Relaxed structures: TiAl3

In TiAl3, one Al atom in 24 was replaced by Zn, Ge or Sn. All runs used one cell of 32 atoms, in which the atoms and the lattice relaxed.

Zn substituting for Al in TiAl3 (Pm-3m), 1 in 24, relaxed in r2SCAN:
{"group": "P4/mmm", "cell": {"a": 7.912, "c": 7.884}, "sites": [["Al", "1b", 0, 0, 0.5], ["Al", "1c", 0.5, 0.5, 0], ["Al", "1d", 0.5, 0.5, 0.5], ["Al", "2e", 0, 0.5, 0.5], ["Al", "2f", 0, 0.5, 0], ["Al", "8s", 0, 0.2489, 0.2475], ["Al", "8t", 0.2494, 0.5, 0.2504], ["Ti", "4j", 0.252, 0.252, 0], ["Ti", "4k", 0.2491, 0.2491, 0.5], ["Zn", "1a", 0, 0, 0]]}

Zn substituting for Al in TiAl3 (Pm-3m), 1 in 24, relaxed in PBEsol:
{"group": "P4/mmm", "cell": {"a": 7.895, "c": 7.868}, "sites": [["Al", "1b", 0, 0, 0.5], ["Al", "1c", 0.5, 0.5, 0], ["Al", "1d", 0.5, 0.5, 0.5], ["Al", "2e", 0, 0.5, 0.5], ["Al", "2f", 0, 0.5, 0], ["Al", "8s", 0, 0.2485, 0.2473], ["Al", "8t", 0.2494, 0.5, 0.2505], ["Ti", "4j", 0.252, 0.252, 0], ["Ti", "4k", 0.249, 0.249, 0.5], ["Zn", "1a", 0, 0, 0]]}

Zn substituting for Al in TiAl3 (Pm-3m), 1 in 24, relaxed in HSE06:
{"group": "P4/mmm", "cell": {"a": 7.915, "c": 7.886}, "sites": [["Al", "1b", 0, 0, 0.5], ["Al", "1c", 0.5, 0.5, 0], ["Al", "1d", 0.5, 0.5, 0.5], ["Al", "2e", 0, 0.5, 0.5], ["Al", "2f", 0, 0.5, 0], ["Al", "8s", 0, 0.249, 0.2477], ["Al", "8t", 0.2495, 0.5, 0.2504], ["Ti", "4j", 0.2523, 0.2523, 0], ["Ti", "4k", 0.2491, 0.2491, 0.5], ["Zn", "1a", 0, 0, 0]]}

Zn substituting for Al in TiAl3 (Pm-3m), 1 in 24, relaxed in HSEsol:
{"group": "P4/mmm", "cell": {"a": 7.867, "c": 7.838}, "sites": [["Al", "1b", 0, 0, 0.5], ["Al", "1c", 0.5, 0.5, 0], ["Al", "1d", 0.5, 0.5, 0.5], ["Al", "2e", 0, 0.5, 0.5], ["Al", "2f", 0, 0.5, 0], ["Al", "8s", 0, 0.2487, 0.2474], ["Al", "8t", 0.2495, 0.5, 0.2504], ["Ti", "4j", 0.2522, 0.2522, 0], ["Ti", "4k", 0.249, 0.249, 0.5], ["Zn", "1a", 0, 0, 0]]}

Ge substituting for Al in TiAl3 (Pm-3m), 1 in 24, relaxed in r2SCAN:
{"group": "P4/mmm", "cell": {"a": 7.909, "c": 7.917}, "sites": [["Al", "1b", 0, 0, 0.5], ["Al", "1c", 0.5, 0.5, 0], ["Al", "1d", 0.5, 0.5, 0.5], ["Al", "2e", 0, 0.5, 0.5], ["Al", "2f", 0, 0.5, 0], ["Al", "8s", 0, 0.2526, 0.2527], ["Al", "8t", 0.2509, 0.5, 0.2492], ["Ge", "1a", 0, 0, 0], ["Ti", "4j", 0.2455, 0.2455, 0], ["Ti", "4k", 0.2486, 0.2486, 0.5]]}

Ge substituting for Al in TiAl3 (Pm-3m), 1 in 24, relaxed in PBEsol:
{"group": "P4/mmm", "cell": {"a": 7.892, "c": 7.905}, "sites": [["Al", "1b", 0, 0, 0.5], ["Al", "1c", 0.5, 0.5, 0], ["Al", "1d", 0.5, 0.5, 0.5], ["Al", "2e", 0, 0.5, 0.5], ["Al", "2f", 0, 0.5, 0], ["Al", "8s", 0, 0.2521, 0.2526], ["Al", "8t", 0.2509, 0.5, 0.2491], ["Ge", "1a", 0, 0, 0], ["Ti", "4j", 0.2455, 0.2455, 0], ["Ti", "4k", 0.2488, 0.2488, 0.5]]}

Ge substituting for Al in TiAl3 (Pm-3m), 1 in 24, relaxed in HSE06:
{"group": "P4/mmm", "cell": {"a": 7.913, "c": 7.913}, "sites": [["Al", "1b", 0, 0, 0.5], ["Al", "1c", 0.5, 0.5, 0], ["Al", "1d", 0.5, 0.5, 0.5], ["Al", "2e", 0, 0.5, 0.5], ["Al", "2f", 0, 0.5, 0], ["Al", "8s", 0, 0.2524, 0.2526], ["Al", "8t", 0.2511, 0.5, 0.2491], ["Ge", "1a", 0, 0, 0], ["Ti", "4j", 0.2451, 0.2451, 0], ["Ti", "4k", 0.2479, 0.2479, 0.5]]}

Ge substituting for Al in TiAl3 (Pm-3m), 1 in 24, relaxed in HSEsol:
{"group": "P4/mmm", "cell": {"a": 7.863, "c": 7.869}, "sites": [["Al", "1b", 0, 0, 0.5], ["Al", "1c", 0.5, 0.5, 0], ["Al", "1d", 0.5, 0.5, 0.5], ["Al", "2e", 0, 0.5, 0.5], ["Al", "2f", 0, 0.5, 0], ["Al", "8s", 0, 0.2522, 0.2526], ["Al", "8t", 0.251, 0.5, 0.249], ["Ge", "1a", 0, 0, 0], ["Ti", "4j", 0.2447, 0.2447, 0], ["Ti", "4k", 0.248, 0.248, 0.5]]}

Sn substituting for Al in TiAl3 (Pm-3m), 1 in 24, relaxed in r2SCAN:
{"group": "P4/mmm", "cell": {"a": 7.96, "c": 7.941}, "sites": [["Al", "1b", 0, 0, 0.5], ["Al", "1c", 0.5, 0.5, 0], ["Al", "1d", 0.5, 0.5, 0.5], ["Al", "2e", 0, 0.5, 0.5], ["Al", "2f", 0, 0.5, 0], ["Al", "8s", 0, 0.2572, 0.255], ["Al", "8t", 0.2508, 0.5, 0.2507], ["Sn", "1a", 0, 0, 0], ["Ti", "4j", 0.2532, 0.2532, 0], ["Ti", "4k", 0.2497, 0.2497, 0.5]]}

Sn substituting for Al in TiAl3 (Pm-3m), 1 in 24, relaxed in PBEsol:
{"group": "P4/mmm", "cell": {"a": 7.942, "c": 7.927}, "sites": [["Al", "1b", 0, 0, 0.5], ["Al", "1c", 0.5, 0.5, 0], ["Al", "1d", 0.5, 0.5, 0.5], ["Al", "2e", 0, 0.5, 0.5], ["Al", "2f", 0, 0.5, 0], ["Al", "8s", 0, 0.2567, 0.255], ["Al", "8t", 0.2509, 0.5, 0.2507], ["Sn", "1a", 0, 0, 0], ["Ti", "4j", 0.2532, 0.2532, 0], ["Ti", "4k", 0.2495, 0.2495, 0.5]]}

Sn substituting for Al in TiAl3 (Pm-3m), 1 in 24, relaxed in HSE06:
{"group": "P4/mmm", "cell": {"a": 7.965, "c": 7.934}, "sites": [["Al", "1b", 0, 0, 0.5], ["Al", "1c", 0.5, 0.5, 0], ["Al", "1d", 0.5, 0.5, 0.5], ["Al", "2e", 0, 0.5, 0.5], ["Al", "2f", 0, 0.5, 0], ["Al", "8s", 0, 0.257, 0.255], ["Al", "8t", 0.2506, 0.5, 0.2505], ["Sn", "1a", 0, 0, 0], ["Ti", "4j", 0.2535, 0.2535, 0], ["Ti", "4k", 0.2501, 0.2501, 0.5]]}

Sn substituting for Al in TiAl3 (Pm-3m), 1 in 24, relaxed in HSEsol:
{"group": "P4/mmm", "cell": {"a": 7.916, "c": 7.889}, "sites": [["Al", "1b", 0, 0, 0.5], ["Al", "1c", 0.5, 0.5, 0], ["Al", "1d", 0.5, 0.5, 0.5], ["Al", "2e", 0, 0.5, 0.5], ["Al", "2f", 0, 0.5, 0], ["Al", "8s", 0, 0.2567, 0.2549], ["Al", "8t", 0.2506, 0.5, 0.2505], ["Sn", "1a", 0, 0, 0], ["Ti", "4j", 0.2534, 0.2534, 0], ["Ti", "4k", 0.2499, 0.2499, 0.5]]}
